Relaxed structures from a DFT study of the Σ41 (910)[001] symmetric tilt grain boundary in bcc Mo

They can include metastable forms and reference structures, such as a clean host or a free molecule. Learned potentials proposed many of the starting structures, and made any amorphous part.

One form of the boundary (Mo72), relaxed in r2SCAN:
72
Lattice="3.1508 0 0 -1.5754 14.2657 0 0 0 25.3185" pbc="T T T"
Mo 0.788 13.249 0
Mo 0.788 10.092 0.414
Mo 0.788 6.942 0.543
Mo 0.788 3.82 0.689
Mo 0.788 0.708 1.166
Mo -0.788 11.831 1.794
Mo -0.788 8.706 2.069
Mo 2.363 5.56 2.178
Mo 2.363 2.435 2.452
Mo 0.788 13.558 3.08
Mo 0.788 10.446 3.557
Mo 0.788 7.324 3.703
Mo 0.788 4.174 3.832
Mo 0.788 1.017 4.246
Mo -0.788 12.148 4.947
Mo 2.363 5.932 5.31
Mo -0.788 9.08 5.255
Mo 2.363 2.775 5.487
Mo 0.788 13.81 6.221
Mo 0.788 10.809 6.832
Mo 0.788 4.51 6.902
Mo 0.788 7.643 6.869
Mo 0.788 1.325 7.166
Mo 2.363 3.064 8.453
Mo 2.363 6.138 8.453
Mo -0.788 9.302 8.453
Mo -0.788 12.532 8.453
Mo 0.788 1.325 9.739
Mo 0.788 4.51 10.003
Mo 0.788 7.643 10.037
Mo 0.788 10.809 10.073
Mo 0.788 13.81 10.685
Mo 2.363 2.775 11.419
Mo 2.363 5.932 11.596
Mo -0.788 9.08 11.65
Mo -0.788 12.148 11.958
Mo 0.788 1.017 12.659
Mo 0.788 4.174 13.073
Mo 0.788 7.324 13.202
Mo 0.788 10.446 13.348
Mo 0.788 13.558 13.825
Mo 2.363 2.435 14.454
Mo 2.363 5.56 14.728
Mo -0.788 8.706 14.837
Mo -0.788 11.831 15.111
Mo 0.788 0.708 15.74
Mo 0.788 3.82 16.217
Mo 0.788 6.942 16.362
Mo 0.788 10.092 16.491
Mo 0.788 13.249 16.906
Mo 2.363 2.117 17.606
Mo 2.363 5.186 17.915
Mo -0.788 8.334 17.969
Mo -0.788 11.491 18.146
Mo 0.788 0.456 18.88
Mo 0.788 3.457 19.491
Mo 0.788 6.623 19.528
Mo 0.788 9.756 19.561
Mo 0.788 12.941 19.826
Mo 2.363 1.733 21.112
Mo 2.363 4.963 21.112
Mo -0.788 8.127 21.112
Mo -0.788 11.202 21.112
Mo 0.788 12.941 22.398
Mo 0.788 3.457 22.733
Mo 0.788 6.623 22.696
Mo 0.788 9.756 22.663
Mo 0.788 0.456 23.344
Mo -0.788 11.491 24.078
Mo 2.363 5.186 24.309
Mo -0.788 8.334 24.255
Mo 2.363 2.117 24.618

One form of the boundary (Mo76), relaxed in r2SCAN:
76
Lattice="3.1508 0 0 -1.5754 14.2657 0 0 0 26.7907" pbc="T T T"
Mo 0.788 9.001 0.348
Mo 0.788 5.977 0.705
Mo 0.788 2.846 0.842
Mo -0.788 13.907 1.048
Mo -0.788 10.651 1.672
Mo -0.788 7.694 2.301
Mo 2.363 1.413 2.434
Mo 2.363 4.557 2.364
Mo 0.788 12.421 2.689
Mo 0.788 3.05 3.96
Mo 0.788 6.205 3.96
Mo 0.788 9.421 3.96
Mo -0.788 14.209 3.96
Mo 0.788 12.421 5.23
Mo 2.363 1.413 5.485
Mo 2.363 4.557 5.555
Mo -0.788 7.694 5.618
Mo -0.788 10.651 6.247
Mo -0.788 13.907 6.871
Mo 0.788 2.846 7.077
Mo 0.788 5.977 7.214
Mo 0.788 9.001 7.571
Mo 0.788 12.119 8.13
Mo 2.363 1.073 8.482
Mo 2.363 4.241 8.736
Mo -0.788 7.311 9.01
Mo -0.788 10.383 9.404
Mo -0.788 13.549 9.829
Mo 0.788 2.494 10.152
Mo 0.788 5.605 10.489
Mo 0.788 8.66 10.825
Mo 0.788 11.771 11.163
Mo 2.363 0.717 11.485
Mo 2.363 3.883 11.911
Mo 2.363 6.955 12.304
Mo -0.788 10.024 12.578
Mo -0.788 13.193 12.832
Mo 0.788 2.147 13.185
Mo 0.788 5.264 13.743
Mo 0.788 8.288 14.1
Mo 0.788 11.419 14.238
Mo 2.363 0.359 14.444
Mo 2.363 3.614 15.067
Mo 2.363 6.572 15.696
Mo -0.788 9.708 15.759
Mo -0.788 12.853 15.83
Mo 0.788 1.845 16.085
Mo 2.363 0.057 17.355
Mo 0.788 4.845 17.355
Mo 0.788 8.061 17.355
Mo 0.788 11.216 17.355
Mo 0.788 1.845 18.625
Mo -0.788 12.853 18.88
Mo 2.363 6.572 19.014
Mo -0.788 9.708 18.951
Mo 2.363 3.614 19.642
Mo 2.363 0.359 20.266
Mo 0.788 11.419 20.472
Mo 0.788 8.288 20.61
Mo 0.788 5.264 20.967
Mo 0.788 2.147 21.525
Mo -0.788 13.193 21.878
Mo -0.788 10.024 22.132
Mo 2.363 6.955 22.406
Mo 2.363 3.883 22.799
Mo 2.363 0.717 23.224
Mo 0.788 11.771 23.547
Mo 0.788 8.66 23.885
Mo 0.788 5.605 24.22
Mo 0.788 2.494 24.558
Mo -0.788 13.549 24.881
Mo -0.788 10.383 25.306
Mo -0.788 7.311 25.699
Mo 2.363 4.241 25.974
Mo 2.363 1.073 26.227
Mo 0.788 12.119 26.58

The cleaved cell (Mo72), relaxed in r2SCAN:
72
Lattice="3.1508 0 0 -1.5754 14.2657 0 0 0 38.3185" pbc="T T F"
Mo 2.365 3.103 6.972
Mo 2.365 6.215 7.285
Mo -0.786 9.338 7.555
Mo -0.786 12.584 7.892
Mo 0.789 1.502 8.124
Mo 0.789 4.56 8.508
Mo 0.789 7.665 8.783
Mo 0.789 10.805 9.041
Mo 0.789 13.929 9.43
Mo 2.365 2.79 9.926
Mo 2.365 5.913 10.305
Mo -0.786 9.054 10.545
Mo -0.786 12.213 10.846
Mo 0.789 1.063 11.258
Mo 0.789 4.182 11.677
Mo 0.789 7.309 11.941
Mo 0.789 10.454 12.181
Mo 0.789 13.6 12.584
Mo 2.365 2.448 13.073
Mo 2.365 5.548 13.442
Mo -0.786 8.695 13.645
Mo -0.786 11.865 13.913
Mo 0.789 0.738 14.411
Mo 0.789 3.825 14.875
Mo 0.789 6.931 15.089
Mo 0.789 10.096 15.27
Mo 0.789 13.271 15.651
Mo 2.365 2.125 16.282
Mo 2.365 5.169 16.642
Mo -0.786 8.323 16.737
Mo -0.786 11.515 16.918
Mo 0.789 0.469 17.567
Mo 0.789 3.448 18.198
Mo 0.789 6.606 18.257
Mo 0.789 9.752 18.314
Mo 0.789 12.976 18.583
Mo 2.365 1.723 19.88
Mo 2.365 4.943 19.854
Mo -0.786 8.106 19.86
Mo -0.786 11.203 19.858
Mo 0.789 12.946 21.145
Mo 0.789 6.592 21.428
Mo 0.789 9.737 21.394
Mo 0.789 3.429 21.471
Mo 0.789 0.453 22.114
Mo -0.786 11.471 22.815
Mo -0.786 8.3 22.993
Mo 2.365 5.158 23.073
Mo 2.365 2.104 23.419
Mo 0.789 13.241 24.061
Mo 0.789 10.065 24.434
Mo 0.789 6.902 24.589
Mo 0.789 3.797 24.786
Mo 0.789 0.7 25.269
Mo -0.786 11.82 25.822
Mo -0.786 8.659 26.111
Mo 2.365 5.527 26.29
Mo 2.365 2.427 26.619
Mo 0.789 13.559 27.123
Mo 0.789 10.42 27.497
Mo 0.789 7.26 27.727
Mo 0.789 4.139 27.962
Mo 0.789 1.026 28.399
Mo -0.786 12.148 28.945
Mo -0.786 9.008 29.259
Mo 2.365 5.876 29.474
Mo 2.365 2.792 29.791
Mo 0.789 14.003 30.225
Mo 0.789 10.767 30.447
Mo 0.789 7.536 30.728
Mo 0.789 4.456 30.993
Mo 0.789 1.353 31.347

The cleaved cell (Mo72), relaxed in r2SCAN:
72
Lattice="3.1508 0 0 -1.5754 14.2657 0 0 0 38.3185" pbc="T T F"
Mo 2.365 3.092 6.66
Mo 2.365 6.235 6.992
Mo -0.786 12.498 7.583
Mo 0.789 1.473 7.792
Mo 0.789 4.523 8.17
Mo 0.789 7.591 8.454
Mo 0.789 10.862 8.731
Mo 0.789 13.93 9.105
Mo 2.365 2.775 9.608
Mo 2.365 5.917 9.936
Mo -0.786 9.065 10.099
Mo -0.786 12.194 10.495
Mo 0.789 1.048 10.922
Mo 0.789 4.173 11.335
Mo 0.789 7.317 11.585
Mo 0.789 10.43 11.83
Mo 0.789 13.597 12.256
Mo 2.365 2.448 12.737
Mo 2.365 5.55 13.068
Mo -0.786 8.696 13.263
Mo -0.786 11.859 13.548
Mo 0.789 0.736 14.079
Mo 0.789 3.824 14.532
Mo 0.789 6.93 14.724
Mo 0.789 10.088 14.91
Mo 0.789 13.271 15.311
Mo 2.365 2.124 15.941
Mo 2.365 5.175 16.273
Mo -0.786 8.322 16.366
Mo -0.786 11.502 16.55
Mo 0.789 0.469 17.244
Mo 0.789 3.455 17.852
Mo 0.789 6.612 17.9
Mo 0.789 9.747 17.954
Mo 0.789 12.961 18.229
Mo 2.365 1.735 19.491
Mo 2.365 4.95 19.49
Mo -0.786 8.11 19.493
Mo -0.786 11.204 19.496
Mo 0.789 12.958 20.791
Mo 0.789 9.742 21.03
Mo 0.789 3.446 21.121
Mo 0.789 6.601 21.075
Mo 0.789 0.471 21.754
Mo -0.786 11.479 22.443
Mo -0.786 8.302 22.621
Mo 2.365 5.163 22.708
Mo 2.365 2.114 23.064
Mo 0.789 13.255 23.701
Mo 0.789 10.077 24.076
Mo 0.789 6.911 24.248
Mo 0.789 3.808 24.44
Mo 0.789 0.712 24.908
Mo -0.786 11.832 25.444
Mo -0.786 8.665 25.72
Mo 2.365 5.529 25.922
Mo 2.365 2.432 26.273
Mo 0.789 13.572 26.758
Mo 0.789 10.44 27.146
Mo 0.789 7.261 27.387
Mo 0.789 4.15 27.609
Mo 0.789 1.03 28.045
Mo -0.786 12.17 28.565
Mo -0.786 9.006 28.801
Mo 2.365 5.865 29.118
Mo 2.365 2.79 29.452
Mo 0.789 13.988 29.86
Mo 0.789 10.715 30.231
Mo 0.789 7.635 30.505
Mo 0.789 4.49 30.626
Mo 0.789 1.331 30.987
Mo -0.786 9.298 31.659
